Relaxed structures: P42/mnm MoO2(100) on R-3m TlSbTe2(11-20)

9 cells of MoO2(100) on 2 of TlSbTe2(11-20), with [001] along [1-10-1]; the film is strained by +2.1% and −2.2% in the plane and −0.2% along its normal. The learned potential PET-MAD placed the film on the substrate, for up to three pairs of terminations. DFT then relaxed up to 6 Å on each side of the interface, with the rest of the substrate held and the rest of the film rigid, and the same atoms of each slab alone.

The interface (45 Mo, 90 O, 20 Sb, 40 Te and 20 Tl atoms), relaxed in r2SCAN+rVV10:
215
Lattice="2.5684 7.7551 0 -12.8419 7.7551 0 0 0 50.4" pbc="T T F"
Tl -8.989 7.742 7.466
Tl -1.284 7.742 7.466
Te -1.292 2.162 7.693
Te -3.853 5.598 7.695
Te -6.429 9.917 7.693
Te -8.99 13.353 7.695
Sb 1.274 3.867 7.952
Sb -3.863 11.622 7.952
Sb -2.576 3.878 9.636
Sb -7.713 11.633 9.636
Te -7.732 5.631 9.787
Te -0.027 5.631 9.787
Te -10.249 9.872 9.786
Te -2.544 9.872 9.786
Tl -5.136 7.75 9.873
Tl -10.273 15.505 9.873
Te -1.284 2.162 12.162
Sb -6.421 3.877 12.162
Sb 1.284 3.878 12.162
Te -3.853 5.593 12.162
Tl -8.989 7.755 12.162
Tl -1.284 7.755 12.162
Te -6.421 9.917 12.162
Te -8.989 13.348 12.162
Tl 0 0 14.386
Sb -2.568 3.877 14.386
Te -7.705 5.593 14.386
Te 0 5.593 14.386
Tl -5.137 7.755 14.386
Te -10.273 9.917 14.386
Te -2.568 9.917 14.386
Sb -7.705 11.633 14.386
Te -1.284 2.162 16.61
Sb -6.421 3.877 16.61
Sb 1.284 3.878 16.61
Te -3.853 5.593 16.61
Tl -8.989 7.755 16.61
Tl -1.284 7.755 16.61
Te -6.421 9.917 16.61
Te -8.989 13.348 16.61
Tl 0 0 18.834
Sb -2.568 3.877 18.834
Te -7.705 5.593 18.834
Te 0 5.593 18.834
Tl -5.137 7.755 18.834
Te -10.273 9.917 18.834
Te -2.568 9.917 18.834
Sb -7.705 11.633 18.834
Te -1.284 2.162 21.059
Sb -6.421 3.877 21.059
Sb 1.284 3.878 21.059
Te -3.853 5.593 21.059
Tl -8.989 7.755 21.059
Tl -1.284 7.755 21.059
Te -6.421 9.917 21.059
Te -8.989 13.348 21.059
Sb -2.536 3.9 23.135
Te -2.548 9.881 23.123
Te -7.718 5.618 23.208
Te 0.022 5.594 23.176
Tl -12.77 7.738 23.245
Tl -5.12 7.755 23.22
Sb -7.674 11.637 23.189
Te -10.269 9.896 23.279
Te -1.284 2.178 25.448
Tl -1.228 7.654 25.353
Te -6.423 9.843 25.525
Te -3.922 5.616 25.582
Sb -3.805 11.493 25.613
Te -8.933 13.319 25.562
Tl -8.876 7.627 25.818
Sb -11.453 11.549 25.774
Te -2.489 9.634 27.294
Sb -2.478 3.934 27.357
Te -0.166 5.688 27.545
Sb -7.569 11.601 27.454
Tl -0.037 0.123 27.748
Te -7.511 5.229 27.823
Te -10.238 9.916 27.784
Tl -4.996 7.747 28.269
O -4.45 3.221 30.036
O -3.721 5.894 30.037
O -8.12 7.571 29.98
O -7.133 10.136 29.98
O -0.12 1.556 30.121
O 0.848 4.145 30.076
O 1.775 6.73 30.094
O -3.066 8.492 30.201
O -7.219 12.967 30.446
Mo -8.44 6.314 31.323
Mo 0.763 2.765 31.401
Mo -3.785 4.463 31.384
Mo 1.628 5.304 31.424
Mo -3.004 7.007 31.448
Mo -7.474 8.776 31.397
Mo -2.117 9.692 31.422
Mo -6.753 11.338 31.36
Mo -0.112 0.155 31.466
O -2.179 5.321 32.119
O -1.383 7.954 32.123
O -11.326 8.795 32.118
O -10.451 11.375 32.127
O -5.174 12.305 32.092
O -9.598 13.954 32.147
O -3.054 2.776 32.162
O -6.798 7.104 32.2
O -5.921 9.657 32.209
O -0.435 3.208 32.701
O -5.036 4.938 32.66
O 0.41 5.801 32.689
O -9.548 6.711 32.747
O -4.167 7.527 32.724
O 1.24 8.386 32.713
O -8.731 9.254 32.689
O -3.333 10.141 32.682
O -7.85 11.762 32.786
Mo -1.962 2.316 33.816
Mo -6.549 4.08 33.778
Mo -1.1 4.885 33.808
Mo -5.702 6.556 33.801
Mo -0.271 7.451 33.806
Mo -10.221 8.348 33.799
Mo -4.826 9.222 33.818
Mo -9.375 10.884 33.808
Mo -8.501 13.494 33.81
O -2.589 3.968 34.799
O -7.18 5.691 34.799
O -1.747 6.541 34.793
O -11.72 7.408 34.781
O -6.299 8.264 34.79
O -0.886 9.129 34.788
O -10.874 9.991 34.805
O -5.449 10.878 34.786
O -10.009 12.578 34.781
O -0.739 1.814 35.18
O -5.305 3.548 35.161
O 0.125 4.401 35.179
O -4.448 6.117 35.179
O 0.97 6.988 35.178
O -9.013 7.859 35.198
O -3.592 8.712 35.174
O -8.163 10.422 35.207
O -7.299 13.017 35.191
Mo -0.127 0.161 36.232
Mo 0.729 2.746 36.232
Mo -3.837 4.469 36.232
Mo 1.585 5.331 36.232
Mo -8.403 6.192 36.232
Mo -2.981 7.054 36.232
Mo -7.547 8.777 36.232
Mo -2.125 9.639 36.232
Mo -6.691 11.362 36.232
O -3.276 2.828 37.327
O -2.42 5.413 37.327
O -6.986 7.137 37.327
O -1.564 7.998 37.327
O -11.552 8.86 37.327
O -6.13 9.722 37.327
O -10.696 11.445 37.327
O -5.274 12.307 37.327
O -9.84 14.03 37.327
O -0.553 3.268 37.643
O -5.119 4.991 37.643
O 0.303 5.853 37.643
O -9.685 6.715 37.643
O -4.263 7.576 37.643
O 1.159 8.438 37.643
O -8.829 9.3 37.643
O -3.406 10.162 37.643
O -7.972 11.885 37.643
Mo -1.998 2.326 38.651
Mo -6.564 4.05 38.651
Mo -1.141 4.912 38.651
Mo -5.707 6.635 38.651
Mo -0.285 7.497 38.651
Mo -10.274 8.358 38.651
Mo -4.851 9.22 38.651
Mo -9.417 10.943 38.651
Mo -8.561 13.528 38.651
O -2.55 3.963 39.818
O -7.116 5.686 39.818
O -1.694 6.548 39.818
O -11.682 7.409 39.818
O -6.26 8.271 39.818
O -0.838 9.133 39.818
O -10.826 9.994 39.818
O -5.404 10.856 39.818
O -9.97 12.579 39.818
O -0.772 1.821 40.205
O -5.338 3.545 40.205
O 0.084 4.407 40.205
O -4.481 6.13 40.205
O 0.941 6.992 40.205
O -9.047 7.853 40.205
O -3.625 8.715 40.205
O -8.191 10.438 40.205
O -7.335 13.023 40.205
Mo -0.113 0.151 41.075
Mo 0.743 2.736 41.075
Mo -3.823 4.46 41.075
Mo 1.599 5.321 41.075
Mo -8.389 6.183 41.075
Mo -2.967 7.045 41.075
Mo -7.533 8.768 41.075
Mo -2.111 9.63 41.075
Mo -6.677 11.353 41.075
O -4.096 3.119 42.405
O -3.24 5.704 42.405
O -7.806 7.428 42.405
O -2.384 8.289 42.405
O -12.372 9.151 42.405
O -6.95 10.013 42.405
O -11.516 11.736 42.405
O -6.093 12.598 42.405
O -10.659 14.321 42.405

The slab of R-3m TlSbTe2(11-20) alone (20 Sb, 40 Te and 20 Tl atoms), relaxed in r2SCAN+rVV10:
80
Lattice="2.5684 7.7551 0 -12.8419 7.7551 0 0 0 33.6" pbc="T T F"
Tl -8.989 7.742 6.58
Tl -1.284 7.742 6.58
Te -1.292 2.162 6.806
Te -3.853 5.598 6.809
Te -6.429 9.917 6.806
Te -8.99 13.353 6.809
Sb 1.274 3.867 7.066
Sb -3.863 11.622 7.066
Sb -2.576 3.878 8.75
Sb -7.713 11.633 8.75
Te -7.732 5.631 8.901
Te -0.027 5.631 8.901
Te -10.249 9.872 8.9
Te -2.544 9.872 8.9
Tl -5.136 7.75 8.987
Tl -10.273 15.505 8.987
Te -1.284 2.162 11.275
Sb -6.421 3.877 11.275
Sb 1.284 3.878 11.275
Te -3.853 5.593 11.275
Tl -8.989 7.755 11.275
Tl -1.284 7.755 11.275
Te -6.421 9.917 11.275
Te -8.989 13.348 11.275
Tl 0 0 13.499
Sb -2.568 3.877 13.499
Te -7.705 5.593 13.499
Te 0 5.593 13.499
Tl -5.137 7.755 13.499
Te -10.273 9.917 13.499
Te -2.568 9.917 13.499
Sb -7.705 11.633 13.499
Te -1.284 2.162 15.724
Sb -6.421 3.877 15.724
Sb 1.284 3.878 15.724
Te -3.853 5.593 15.724
Tl -8.989 7.755 15.724
Tl -1.284 7.755 15.724
Te -6.421 9.917 15.724
Te -8.989 13.348 15.724
Tl 0 0 17.948
Sb -2.568 3.877 17.948
Te -7.705 5.593 17.948
Te 0 5.593 17.948
Tl -5.137 7.755 17.948
Te -10.273 9.917 17.948
Te -2.568 9.917 17.948
Sb -7.705 11.633 17.948
Te -1.284 2.162 20.172
Sb -6.421 3.877 20.172
Sb 1.284 3.878 20.172
Te -3.853 5.593 20.172
Tl -8.989 7.755 20.172
Tl -1.284 7.755 20.172
Te -6.421 9.917 20.172
Te -8.989 13.348 20.172
Sb -2.627 3.839 22.229
Sb -7.764 11.595 22.229
Te -7.681 5.615 22.324
Te 0.023 5.615 22.324
Tl -5.167 7.739 22.341
Tl 2.537 7.74 22.341
Te -10.266 9.931 22.311
Te -2.561 9.931 22.311
Te -3.857 5.638 24.634
Te -8.994 13.394 24.633
Te -1.258 2.155 24.678
Tl -8.981 7.752 24.658
Tl -1.276 7.751 24.659
Te -6.395 9.909 24.677
Sb -6.515 4.006 24.85
Sb 1.189 4.007 24.85
Sb -2.764 3.775 26.49
Sb -7.901 11.53 26.488
Te -7.691 5.68 26.806
Te 0.014 5.681 26.808
Te -10.276 9.965 26.79
Te -2.571 9.965 26.791
Tl -5.195 7.657 26.952
Tl 2.51 7.657 26.951

The strained slab of P42/mnm MoO2(100) alone (45 Mo and 90 O atoms), relaxed in r2SCAN+rVV10:
135
Lattice="2.5684 7.7551 0 -12.8419 7.7551 0 0 0 25.6" pbc="T T F"
O 0.183 1.329 6.675
O -4.382 3.051 6.675
O 1.038 3.914 6.675
O -3.529 5.638 6.676
O 1.895 6.499 6.675
O -8.094 7.36 6.675
O -2.672 8.222 6.675
O -7.236 9.945 6.675
O -6.382 12.531 6.675
Mo -3.579 4.226 7.982
Mo -8.145 5.95 7.983
Mo -2.722 6.813 7.982
Mo -7.288 8.535 7.982
Mo -1.866 9.396 7.982
Mo -11.855 10.258 7.983
Mo -6.432 11.12 7.982
Mo -10.998 12.844 7.983
Mo -10.142 15.428 7.982
O -2.796 2.516 8.668
O -1.94 5.101 8.668
O -6.506 6.824 8.668
O -1.084 7.686 8.668
O -11.072 8.548 8.668
O -5.649 9.409 8.668
O -10.216 11.133 8.668
O -4.793 11.994 8.668
O -9.36 13.717 8.668
O -0.201 2.969 9.279
O -4.767 4.692 9.279
O 0.655 5.554 9.28
O -9.333 6.415 9.28
O -3.911 7.277 9.28
O 1.512 8.139 9.28
O -8.477 9.001 9.28
O -3.055 9.862 9.279
O -7.62 11.586 9.28
Mo -1.738 2.059 10.367
Mo -0.882 4.644 10.367
Mo -5.448 6.367 10.367
Mo -0.025 7.229 10.367
Mo -10.013 8.091 10.367
Mo -4.591 8.952 10.367
Mo -9.157 10.676 10.367
Mo -3.735 11.538 10.367
Mo -8.301 13.261 10.367
O -2.372 3.723 11.348
O -6.938 5.446 11.348
O -1.515 6.308 11.348
O -11.504 7.17 11.348
O -6.082 8.031 11.348
O -0.659 8.893 11.348
O -10.648 9.755 11.348
O -5.225 10.616 11.348
O -9.792 12.34 11.348
O -0.516 1.581 11.741
O -5.082 3.304 11.741
O 0.341 4.166 11.741
O -4.226 5.889 11.742
O 1.197 6.751 11.741
O -8.791 7.612 11.741
O -3.369 8.474 11.741
O -7.935 10.197 11.741
O -7.079 12.782 11.741
Mo -3.61 4.231 12.793
Mo -8.176 5.954 12.793
Mo -2.754 6.816 12.793
Mo -7.32 8.539 12.793
Mo -1.897 9.401 12.793
Mo -11.886 10.263 12.793
Mo -6.463 11.124 12.793
Mo -11.03 12.848 12.793
Mo -10.173 15.433 12.793
O -3.048 2.59 13.888
O -2.192 5.175 13.888
O -6.758 6.899 13.888
O -1.336 7.76 13.888
O -11.324 8.622 13.888
O -5.902 9.484 13.888
O -10.468 11.207 13.888
O -5.046 12.069 13.888
O -9.612 13.792 13.888
O -0.325 3.03 14.204
O -4.891 4.753 14.204
O 0.531 5.615 14.204
O -9.457 6.477 14.204
O -4.035 7.338 14.204
O 1.387 8.2 14.204
O -8.601 9.062 14.204
O -3.179 9.924 14.204
O -7.745 11.647 14.204
Mo -1.77 2.088 15.213
Mo -0.914 4.673 15.213
Mo -5.48 6.397 15.213
Mo -0.058 7.259 15.213
Mo -10.046 8.12 15.213
Mo -4.624 8.982 15.213
Mo -9.19 10.705 15.213
Mo -3.768 11.567 15.213
Mo -8.334 13.29 15.213
O -2.323 3.725 16.38
O -6.889 5.448 16.38
O -1.466 6.31 16.38
O -11.455 7.171 16.38
O -6.032 8.033 16.38
O -0.61 8.895 16.38
O -10.598 9.757 16.38
O -5.176 10.618 16.38
O -9.742 12.341 16.38
O -0.544 1.584 16.767
O -5.11 3.307 16.767
O 0.312 4.169 16.767
O -4.254 5.892 16.767
O 1.168 6.754 16.767
O -8.82 7.615 16.767
O -3.398 8.477 16.767
O -7.964 10.2 16.767
O -7.108 12.785 16.767
Mo -3.595 4.222 17.636
Mo -8.161 5.945 17.636
Mo -2.739 6.807 17.636
Mo -7.305 8.53 17.636
Mo -1.883 9.392 17.636
Mo -11.871 10.253 17.636
Mo -6.449 11.115 17.636
Mo -11.015 12.838 17.636
Mo -10.159 15.423 17.636
O -3.868 2.881 18.967
O -3.012 5.466 18.967
O -7.578 7.189 18.967
O -2.156 8.051 18.967
O -12.144 8.913 18.967
O -6.722 9.775 18.967
O -11.288 11.498 18.967
O -5.866 12.36 18.967
O -10.432 14.083 18.967
